Relaxed structures from a DFT study of gaseous CH2FBr; name: bromofluoromethane

They can include metastable forms and fragments. An ion may have rearranged or come apart. Learned potentials proposed many of the starting structures.

The neutral form of CH2FBr (1 Br, 1 C, 1 F and 2 H atoms, singlet), relaxed in ωB97X-D3(BJ):
5
pbc="F F F"
C -0.13 -0.106 0.021
H -0.229 -0.874 -0.743
H -1.08 0.359 0.275
F 0.423 -0.65 1.141
Br 1.016 1.272 -0.693

The cation of CH2FBr (1 Br, 1 C, 1 F and 2 H atoms, charge +1, doublet), relaxed in ωB97X-D3(BJ):
5
pbc="F F F"
C -0.145 -0.146 0.085
H -0.336 -0.862 -0.725
H -1.02 0.454 0.368
F 0.496 -0.66 1.103
Br 1.006 1.214 -0.83

The anion of CH2FBr (1 Br, 1 C, 1 F and 2 H atoms, charge -1, doublet), relaxed in ωB97X-D3(BJ):
5
pbc="F F F"
C -0.592 -0.148 0.369
H 0.107 -0.107 -0.463
H -0.602 0.569 1.182
F -0.998 -1.386 0.754
Br 2.085 1.073 -1.841
